Relaxed structures from a DFT study of SiMe3(NEt2) adsorbed on amorphous SiO2 with 4.1 OH per nm²

They can include metastable forms and reference structures, such as a clean host or a free molecule. Learned potentials proposed many of the starting structures, and made any amorphous part.

A slab (C7H31NO60Si30), relaxed in r2SCAN+rVV10 with the first 34 atoms held:
129
Lattice="12.0481 0 0 -0.1842 12.0409 0 0 0 32" pbc="T T F"
H 6.495 8.504 5
H 1.397 2.37 5.221
H 5.891 4.253 5.189
H 11.44 11.547 5.236
O 0.269 11.591 5.618
O 0.771 2.226 5.933
O 8.161 3.645 6.092
H 10.633 4.226 6.212
Si 6.606 3.958 6.436
Si 6.571 8.685 6.449
Si 0.771 0.764 6.654
O 7.192 10.182 6.744
H 2.94 4.14 6.884
Si 9.444 3.98 7.027
O 5.941 2.668 7.147
O 7.549 7.546 7.092
O 5.076 8.57 7.086
O 2.237 0.405 7.21
O 6.488 5.182 7.481
O 9.145 0.083 7.704
O 11.695 0.874 7.784
O 9.067 5.368 7.81
O 3.884 10.753 7.875
O 9.703 2.679 7.951
Si 7.654 6.183 7.968
Si 7.948 10.878 8
Si 3.326 0.06 8.346
Si 10.2 1.178 8.301
Si 4.285 9.267 8.312
O 8.806 9.659 8.647
O 2.967 8.441 8.835
O 6.863 11.426 9.101
O 5.329 9.28 9.562
O 2.308 11.819 9.685
Si 3.016 4.293 8.328
O 3.029 5.889 8.45
O 4.474 1.161 8.66
Si 5.366 2.512 8.667
O 4.381 3.739 8.992
O 1.799 3.594 9.144
O 7.32 6.418 9.536
Si 2.853 7.016 9.562
O 6.537 2.621 9.797
O 10.352 1.097 9.904
O 1.4 6.777 10.246
Si 9.194 9.471 10.215
O 10.68 9.994 10.499
O 11.733 3.272 10.567
O 4.131 7.027 10.575
Si 1.302 3.311 10.662
O 8.997 7.959 10.714
Si 7.105 11.492 10.705
O 9.046 3.177 10.791
Si 10.455 2.356 10.928
Si 4.961 8.398 10.91
O 7.963 0.862 11.043
Si 7.608 2.436 11.005
Si 7.656 7.077 10.967
Si 2.008 0.279 11.141
O 8.173 10.359 11.104
O 1.954 1.913 11.203
O 0.334 11.777 11.38
O 6.405 7.989 11.494
O 1.712 4.578 11.624
Si 1.177 6.123 11.718
O 5.861 11.33 11.728
O 3.974 9.258 11.85
Si 11.416 10.573 11.815
O 7.946 6.042 12.166
O 11.724 6.139 12.329
O 2.764 11.622 12.269
O 10.724 1.813 12.419
O 0.203 9.315 12.388
O 7.096 2.771 12.504
O 1.968 7.192 12.669
O 10.344 11.223 12.867
Si 3.368 10.273 12.956
Si 1.167 8.446 13.362
Si 5.944 11.287 13.379
Si 10.272 0.68 13.48
H 8.001 10.397 13.471
Si 8.286 6.437 13.721
O 9.744 7.168 13.729
O 8.726 0.995 13.818
H 2.806 2.614 13.83
H 1.123 3.144 13.841
Si 11.229 6.549 13.849
Si 7.348 1.88 13.864
O 2.281 9.49 13.879
O 7.128 10.279 13.865
O 4.567 10.681 13.941
O 6.204 0.743 13.952
H 7.037 8.282 14.146
O 7.155 7.354 14.395
O 0.191 7.71 14.432
C 1.921 2.729 14.461
O 8.436 5.077 14.609
H 2.593 5.988 14.678
O 11.165 0.731 14.829
H 1.611 1.73 14.773
H 4.111 5.12 14.834
O 11.159 5.255 14.799
H 9.37 4.929 14.863
H 7.573 3.721 15.051
O 7.248 2.802 15.165
H 11.881 4.859 15.441
C 3.193 5.389 15.364
H 10.914 1.389 15.482
Si 2.324 3.836 15.904
H 10.27 3.193 16.035
H 3.482 6.025 16.203
H 4.285 2.539 16.589
N 0.749 4.314 16.613
H 0.416 2.254 16.782
H 0.997 6.377 16.796
C 3.385 2.882 17.11
C 10.571 3.223 17.085
C 0.039 3.175 17.237
C 0.697 5.544 17.436
H 2.877 1.993 17.492
H 10.142 4.132 17.51
H 10.113 2.376 17.6
H 11.698 5.729 17.696
H 3.709 3.479 17.963
H 0.297 3.106 18.3
H 2.611 5.494 18.462
C 1.548 5.538 18.699
H 1.371 6.453 19.266
H 1.312 4.696 19.352

A slab (C7H31NO60Si30), relaxed in r2SCAN+rVV10 with the first 34 atoms held:
129
Lattice="12.0481 0 0 -0.1842 12.0409 0 0 0 32" pbc="T T F"
H 6.495 8.504 5
H 1.397 2.37 5.221
H 5.891 4.253 5.189
H 11.44 11.547 5.236
O 0.269 11.591 5.618
O 0.771 2.226 5.933
O 8.161 3.645 6.092
H 10.633 4.226 6.212
Si 6.606 3.958 6.436
Si 6.571 8.685 6.449
Si 0.771 0.764 6.654
O 7.192 10.182 6.744
H 2.94 4.14 6.884
Si 9.444 3.98 7.027
O 5.941 2.668 7.147
O 7.549 7.546 7.092
O 5.076 8.57 7.086
O 2.237 0.405 7.21
O 6.488 5.182 7.481
O 9.145 0.083 7.704
O 11.695 0.874 7.784
O 9.067 5.368 7.81
O 3.884 10.753 7.875
O 9.703 2.679 7.951
Si 7.654 6.183 7.968
Si 7.948 10.878 8
Si 3.326 0.06 8.346
Si 10.2 1.178 8.301
Si 4.285 9.267 8.312
O 8.806 9.659 8.647
O 2.967 8.441 8.835
O 6.863 11.426 9.101
O 5.329 9.28 9.562
O 2.308 11.819 9.685
Si 3.019 4.294 8.327
O 3.037 5.89 8.451
O 4.475 1.159 8.661
Si 5.368 2.511 8.667
O 4.381 3.737 8.994
O 1.8 3.597 9.141
O 7.312 6.421 9.532
Si 2.857 7.017 9.563
O 6.538 2.617 9.799
O 10.355 1.101 9.904
O 1.405 6.784 10.243
Si 9.187 9.464 10.215
O 10.673 9.994 10.489
O 11.729 3.278 10.559
O 4.133 7.03 10.578
Si 1.297 3.318 10.658
O 8.994 7.953 10.711
Si 7.104 11.492 10.705
O 9.044 3.176 10.799
Si 10.456 2.361 10.928
Si 4.965 8.398 10.912
O 7.976 0.858 11.03
Si 7.608 2.429 11.006
Si 7.656 7.067 10.968
Si 1.998 0.283 11.135
O 8.164 10.35 11.108
O 1.949 1.917 11.202
O 0.32 11.788 11.365
O 6.407 7.984 11.502
O 1.702 4.585 11.62
Si 1.162 6.131 11.713
O 5.861 11.348 11.734
Si 11.419 10.569 11.797
O 3.982 9.263 11.855
O 7.945 6.015 12.148
O 11.709 6.183 12.297
O 2.743 11.62 12.27
O 10.741 1.817 12.419
O 0.228 9.324 12.359
O 7.09 2.745 12.506
O 1.972 7.181 12.676
O 10.349 11.206 12.867
Si 3.358 10.274 12.954
Si 1.158 8.437 13.352
H 7.941 10.292 13.373
Si 5.939 11.286 13.386
Si 10.281 0.678 13.46
H 2.693 2.74 13.702
Si 8.322 6.363 13.709
O 9.726 7.192 13.698
O 8.736 0.97 13.796
H 1.014 3.272 13.846
Si 11.209 6.529 13.848
Si 7.366 1.867 13.87
O 2.274 9.484 13.878
O 7.107 10.255 13.858
O 4.547 10.703 13.944
O 6.218 0.733 13.984
H 6.978 8.111 14.179
C 1.849 2.825 14.389
O 7.145 7.195 14.434
O 0.166 7.731 14.418
O 8.581 4.988 14.538
H 1.551 1.816 14.681
H 9.565 4.894 14.722
H 2.703 6.037 14.713
O 11.193 0.822 14.805
O 11.182 5.244 14.764
H 4.182 5.101 14.859
H 7.7 3.69 15.038
O 7.284 2.804 15.162
H 11.379 0 15.261
C 3.269 5.392 15.386
H 0.09 4.734 15.72
Si 2.339 3.856 15.846
H 3.575 5.981 16.253
H 11.989 2.489 16.416
H 4.209 2.508 16.582
N 0.728 4.408 16.576
H 10.072 4.101 16.836
H 1.215 6.418 16.81
C 3.285 2.826 17.075
C -0.014 3.259 17.188
H 2.746 1.921 17.36
C 0.759 5.639 17.421
C 10.626 3.608 17.634
H 11.77 5.941 17.579
H 10.099 2.687 17.886
H 0.573 2.867 18.021
H 3.569 3.36 17.982
H 10.614 4.25 18.516
H 2.545 5.27 18.597
C 1.487 5.486 18.74
H 1.413 6.419 19.299
H 1.056 4.696 19.357

A slab (C7H31NO60Si30), relaxed in r2SCAN+rVV10 with the first 34 atoms held:
129
Lattice="12.0481 0 0 -0.1842 12.0409 0 0 0 32" pbc="T T F"
H 6.495 8.504 5
H 1.397 2.37 5.221
H 5.891 4.253 5.189
H 11.44 11.547 5.236
O 0.269 11.591 5.618
O 0.771 2.226 5.933
O 8.161 3.645 6.092
H 10.633 4.226 6.212
Si 6.606 3.958 6.436
Si 6.571 8.685 6.449
Si 0.771 0.764 6.654
O 7.192 10.182 6.744
H 2.94 4.14 6.884
Si 9.444 3.98 7.027
O 5.941 2.668 7.147
O 7.549 7.546 7.092
O 5.076 8.57 7.086
O 2.237 0.405 7.21
O 6.488 5.182 7.481
O 9.145 0.083 7.704
O 11.695 0.874 7.784
O 9.067 5.368 7.81
O 3.884 10.753 7.875
O 9.703 2.679 7.951
Si 7.654 6.183 7.968
Si 7.948 10.878 8
Si 3.326 0.06 8.346
Si 10.2 1.178 8.301
Si 4.285 9.267 8.312
O 8.806 9.659 8.647
O 2.967 8.441 8.835
O 6.863 11.426 9.101
O 5.329 9.28 9.562
O 2.308 11.819 9.685
Si 3.023 4.297 8.326
O 3.044 5.894 8.441
O 4.472 1.161 8.66
Si 5.367 2.511 8.668
O 4.385 3.74 8.992
O 1.806 3.607 9.15
O 7.321 6.421 9.535
Si 2.858 7.014 9.558
O 6.532 2.616 9.804
O 10.353 1.101 9.903
O 1.404 6.763 10.234
Si 9.191 9.474 10.217
O 11.73 3.283 10.549
O 10.671 10.014 10.506
O 4.132 7.027 10.576
Si 1.298 3.319 10.663
O 9.001 7.96 10.714
Si 7.103 11.491 10.707
O 9.037 3.183 10.776
Si 10.45 2.372 10.913
Si 4.963 8.397 10.91
O 7.968 0.86 11.04
Si 7.607 2.432 11.009
Si 7.661 7.077 10.967
Si 2.006 0.284 11.138
O 8.165 10.354 11.105
O 1.949 1.919 11.206
O 0.33 11.793 11.388
O 6.406 7.984 11.498
O 1.7 4.578 11.64
Si 1.169 6.128 11.712
O 5.86 11.331 11.73
O 3.973 9.26 11.846
Si 11.402 10.595 11.824
O 7.956 6.032 12.156
O 11.714 6.157 12.312
O 2.761 11.628 12.268
O 10.718 1.843 12.407
O 0.189 9.335 12.394
O 7.107 2.761 12.512
O 1.959 7.206 12.655
Si 3.367 10.275 12.95
O 10.339 11.256 12.879
Si 1.157 8.457 13.355
Si 5.945 11.281 13.382
Si 10.274 0.726 13.488
H 8.006 10.409 13.525
Si 8.302 6.392 13.718
O 9.744 7.151 13.739
O 8.725 0.98 13.833
H 2.703 2.604 13.811
Si 11.236 6.545 13.846
Si 7.349 1.871 13.878
O 2.275 9.497 13.872
O 7.118 10.265 13.872
O 4.562 10.68 13.939
O 6.203 0.736 13.954
H 0.997 2.971 14.054
H 7.025 8.202 14.171
O 7.155 7.275 14.415
O 0.187 7.718 14.426
H 2.834 5.925 14.47
C 1.918 2.68 14.567
H 4.262 4.913 14.646
O 8.483 5.013 14.568
H -0.004 1.2 14.738
O 11.132 0.916 14.847
H 9.42 4.854 14.804
O 11.22 5.239 14.781
H 1.814 1.679 15
H 7.583 3.696 15.073
O 7.214 2.794 15.174
C 3.397 5.32 15.18
H -0.072 4.944 15.458
Si 2.422 3.908 15.891
H 3.787 5.984 15.955
H 4.332 2.567 16.615
N 0.905 4.552 16.593
H 1.483 6.553 16.601
H 0.083 2.64 16.713
H 10.22 4.285 16.956
C 3.463 2.983 17.135
C 0.987 5.86 17.284
C 0.165 3.518 17.36
H -0.031 6.241 17.404
H 2.925 2.148 17.589
C 10.817 3.932 17.797
H 3.842 3.619 17.936
H 10.309 3.07 18.229
H 0.741 3.207 18.239
H 2.746 5.561 18.525
H 10.839 4.717 18.554
C 1.701 5.856 18.627
H 1.678 6.858 19.058
H 1.226 5.179 19.339

A slab (C7H31NO60Si30), relaxed in r2SCAN+rVV10 with the first 34 atoms held:
129
Lattice="12.0481 0 0 -0.1842 12.0409 0 0 0 32" pbc="T T F"
H 6.495 8.504 5
H 1.397 2.37 5.221
H 5.891 4.253 5.189
H 11.44 11.547 5.236
O 0.269 11.591 5.618
O 0.771 2.226 5.933
O 8.161 3.645 6.092
H 10.633 4.226 6.212
Si 6.606 3.958 6.436
Si 6.571 8.685 6.449
Si 0.771 0.764 6.654
O 7.192 10.182 6.744
H 2.94 4.14 6.884
Si 9.444 3.98 7.027
O 5.941 2.668 7.147
O 7.549 7.546 7.092
O 5.076 8.57 7.086
O 2.237 0.405 7.21
O 6.488 5.182 7.481
O 9.145 0.083 7.704
O 11.695 0.874 7.784
O 9.067 5.368 7.81
O 3.884 10.753 7.875
O 9.703 2.679 7.951
Si 7.654 6.183 7.968
Si 7.948 10.878 8
Si 3.326 0.06 8.346
Si 10.2 1.178 8.301
Si 4.285 9.267 8.312
O 8.806 9.659 8.647
O 2.967 8.441 8.835
O 6.863 11.426 9.101
O 5.329 9.28 9.562
O 2.308 11.819 9.685
Si 3.016 4.293 8.327
O 3.032 5.89 8.448
O 4.475 1.16 8.66
Si 5.366 2.512 8.667
O 4.38 3.738 8.993
O 1.798 3.597 9.143
O 7.321 6.417 9.536
Si 2.854 7.016 9.561
O 6.537 2.621 9.797
O 10.352 1.097 9.904
O 1.401 6.775 10.243
Si 9.194 9.471 10.215
O 10.681 9.995 10.498
O 11.732 3.273 10.568
O 4.132 7.027 10.574
Si 1.302 3.311 10.661
O 8.998 7.959 10.714
Si 7.105 11.492 10.705
O 9.045 3.177 10.791
Si 10.455 2.357 10.928
Si 4.961 8.397 10.91
O 7.963 0.862 11.043
Si 7.607 2.436 11.005
Si 7.657 7.077 10.967
Si 2.009 0.279 11.141
O 8.174 10.359 11.104
O 1.954 1.913 11.198
O 0.335 11.777 11.382
O 6.405 7.988 11.495
O 1.714 4.578 11.624
Si 1.179 6.122 11.716
O 5.861 11.33 11.728
O 3.974 9.258 11.85
Si 11.416 10.573 11.815
O 7.949 6.042 12.166
O 11.727 6.137 12.329
O 2.766 11.623 12.268
O 10.724 1.813 12.419
O 0.2 9.314 12.39
O 7.096 2.771 12.504
O 1.97 7.194 12.665
O 10.341 11.223 12.866
Si 3.369 10.274 12.955
Si 1.169 8.446 13.361
Si 5.945 11.287 13.38
Si 10.271 0.68 13.479
H 8.002 10.397 13.472
Si 8.29 6.434 13.721
O 9.748 7.163 13.732
O 8.727 0.996 13.819
H 2.796 2.551 13.783
H 1.116 3.09 13.816
Si 7.348 1.88 13.865
Si 11.234 6.546 13.85
O 2.281 9.492 13.877
O 7.129 10.279 13.865
O 4.567 10.681 13.941
O 6.204 0.743 13.951
H 7.039 8.278 14.146
C 1.921 2.676 14.427
O 7.159 7.351 14.396
O 0.196 7.707 14.432
O 8.438 5.072 14.607
H 2.625 5.942 14.623
H 4.132 5.048 14.737
O 11.166 0.73 14.828
H 1.611 1.681 14.752
O 11.168 5.251 14.8
H 9.37 4.922 14.864
H 7.571 3.72 15.052
O 7.245 2.801 15.166
C 3.233 5.331 15.291
H 11.9 4.849 15.42
H 10.924 1.396 15.475
Si 2.356 3.791 15.854
H 10.297 3.193 16.048
H 3.554 5.961 16.123
H 4.319 2.485 16.516
N 0.797 4.29 16.584
H 0.445 2.235 16.774
H 1.068 6.352 16.75
C 3.428 2.833 17.048
C 10.615 3.227 17.094
C 0.084 3.164 17.225
H 2.919 1.947 17.436
C 0.772 5.525 17.401
H 10.203 4.145 17.516
H 10.154 2.39 17.622
H 11.78 5.722 17.678
H 3.766 3.428 17.897
H 0.354 3.099 18.286
H 2.704 5.469 18.392
C 1.646 5.518 18.648
H 1.484 6.436 19.215
H 1.418 4.679 19.307

A slab (C7H31NO60Si30), relaxed in r2SCAN+rVV10 with the first 34 atoms held:
129
Lattice="12.0481 0 0 -0.1842 12.0409 0 0 0 32" pbc="T T F"
H 6.495 8.504 5
H 1.397 2.37 5.221
H 5.891 4.253 5.189
H 11.44 11.547 5.236
O 0.269 11.591 5.618
O 0.771 2.226 5.933
O 8.161 3.645 6.092
H 10.633 4.226 6.212
Si 6.606 3.958 6.436
Si 6.571 8.685 6.449
Si 0.771 0.764 6.654
O 7.192 10.182 6.744
H 2.94 4.14 6.884
Si 9.444 3.98 7.027
O 5.941 2.668 7.147
O 7.549 7.546 7.092
O 5.076 8.57 7.086
O 2.237 0.405 7.21
O 6.488 5.182 7.481
O 9.145 0.083 7.704
O 11.695 0.874 7.784
O 9.067 5.368 7.81
O 3.884 10.753 7.875
O 9.703 2.679 7.951
Si 7.654 6.183 7.968
Si 7.948 10.878 8
Si 3.326 0.06 8.346
Si 10.2 1.178 8.301
Si 4.285 9.267 8.312
O 8.806 9.659 8.647
O 2.967 8.441 8.835
O 6.863 11.426 9.101
O 5.329 9.28 9.562
O 2.308 11.819 9.685
Si 3.017 4.296 8.331
O 3.006 5.892 8.469
O 4.471 1.166 8.661
Si 5.368 2.516 8.671
O 4.388 3.75 8.987
O 1.811 3.591 9.156
O 7.317 6.419 9.535
Si 2.849 7.023 9.579
O 6.529 2.625 9.814
O 10.36 1.093 9.9
Si 9.197 9.469 10.213
O 1.409 6.794 10.295
O 11.732 3.28 10.548
O 10.685 9.992 10.486
O 4.132 7.034 10.584
Si 1.299 3.314 10.669
O 8.999 7.956 10.712
Si 7.112 11.49 10.705
O 9.052 3.181 10.765
Si 10.459 2.362 10.911
Si 4.961 8.406 10.914
O 7.979 0.86 11.019
Si 7.622 2.432 11.003
Si 7.651 7.082 10.964
Si 2.015 0.286 11.141
O 8.182 10.358 11.105
O 1.95 1.919 11.223
O 0.344 11.775 11.369
O 6.408 8.003 11.491
O 1.689 4.574 11.648
O 5.873 11.333 11.734
Si 1.179 6.122 11.759
Si 11.442 10.557 11.795
O 3.971 9.264 11.855
O 7.926 6.048 12.17
O 0.244 9.29 12.326
O 2.778 11.64 12.267
O 10.733 1.82 12.399
O 11.715 6.151 12.364
O 7.173 2.741 12.526
O 1.974 7.167 12.736
O 10.396 11.195 12.88
H 4.288 3.72 12.997
Si 3.372 10.29 12.956
H 4.229 5.448 13.369
Si 1.176 8.458 13.363
Si 5.958 11.281 13.386
Si 10.336 0.675 13.461
H 8.012 10.403 13.513
Si 8.226 6.475 13.724
O 9.683 7.223 13.723
O 8.773 0.879 13.794
C 4.539 4.472 13.752
H 5.627 4.489 13.842
Si 11.172 6.635 13.84
Si 7.437 1.827 13.868
O 2.268 9.525 13.873
O 7.126 10.25 13.864
O 4.571 10.691 13.943
O 6.256 0.729 13.965
H 7.006 8.345 14.122
H 1.498 3.707 14.393
O 7.096 7.41 14.366
O 0.141 7.782 14.421
O 8.356 5.134 14.637
O 11.295 0.938 14.737
H 9.272 4.978 14.932
H 1.715 5.419 14.851
O 11.045 5.372 14.858
H 7.65 3.689 15.033
H 3.699 7.302 14.964
H 3.732 1.652 15.081
H 11.838 4.856 15.059
O 7.428 2.744 15.174
C 1.875 4.384 15.166
Si 3.719 4.107 15.4
H 11.252 0.346 15.489
C 4.003 2.331 15.893
C 3.983 7.554 15.989
H 5.062 7.712 15.995
H 5.047 2.134 16.139
H 1.345 4.2 16.106
H 3.497 8.496 16.256
H 6.099 4.245 16.633
N 4.22 5.154 16.676
H 3.395 2.08 16.766
H 2.495 6.305 16.922
C 3.581 6.435 16.947
H 6.151 5.96 16.965
C 5.587 5.042 17.179
H 3.817 6.734 17.975
C 5.647 4.723 18.669
H 5.162 3.767 18.87
H 6.684 4.665 19.01
H 5.144 5.488 19.263
